Relaxed crystal structures

Sr2NiNbO6 (R-3), relaxed in r2SCAN:
{"group": "R-3", "cell": {"a": 5.536, "c": 13.533}, "sites": [["Sr", "6c", 0, 0, 0.2499], ["Ni", "3a", 0, 0, 0], ["Nb", "3b", 0, 0, 0.5], ["O", "18f", 0.1847, 0.3313, 0.0828]]}

Sr2MnNbO6 (I4/m), relaxed in r2SCAN:
{"group": "I4/m", "cell": {"a": 5.451, "c": 8.391}, "sites": [["Sr", "4d", 0, 0.5, 0.25], ["Mn", "2a", 0, 0, 0], ["Nb", "2b", 0, 0, 0.5], ["O", "4e", 0, 0, 0.2653], ["O", "8h", 0.2049, 0.2854, 0]]}

Ra2FeNbO6 (Fm-3m), relaxed in r2SCAN:
{"group": "Fm-3m", "cell": {"a": 8.225}, "sites": [["Ra", "8c", 0.25, 0.25, 0.25], ["Fe", "4a", 0, 0, 0], ["Nb", "4b", 0.5, 0.5, 0.5], ["O", "24e", 0.2547, 0, 0]]}

Ra2FeNbO6 (I4/mmm), relaxed in r2SCAN:
{"group": "I4/mmm", "cell": {"a": 5.78, "c": 16.791}, "sites": [["Ra", "4c", 0, 0.5, 0], ["Ra", "4d", 0, 0.5, 0.25], ["Fe", "4e", 0, 0, 0.1157], ["Nb", "4e", 0, 0, 0.3731], ["O", "2a", 0, 0, 0], ["O", "2b", 0, 0, 0.5], ["O", "4e", 0, 0, 0.2586], ["O", "16m", 0.2532, 0.2532, 0.1237]]}

Ra2FeNbO6 (R-3m), relaxed in r2SCAN:
{"group": "R-3m", "cell": {"a": 5.829, "c": 28.677}, "sites": [["Ra", "3a", 0, 0, 0], ["Ra", "3b", 0, 0, 0.5], ["Ra", "6c", 0, 0, 0.2487], ["Fe", "6c", 0, 0, 0.1311], ["Nb", "6c", 0, 0, 0.3777], ["O", "9e", 0.5, 0, 0], ["O", "9d", 0.5, 0, 0.5], ["O", "18h", 0.4944, 0.5056, 0.2522]]}

Ra2FeNbO6 (P63mc), relaxed in r2SCAN:
{"group": "P6_3mc", "cell": {"a": 5.923, "c": 9.716}, "sites": [["Ra", "2a", 0, 0, 0], ["Ra", "2b", "1/3", "2/3", 0.2305], ["Fe", "2b", "1/3", "2/3", 0.5788], ["Nb", "2b", "1/3", "2/3", 0.8604], ["O", "6c", 0.4982, 0.5018, -0.0189], ["O", "6c", 0.1839, 0.8161, 0.7359]]}
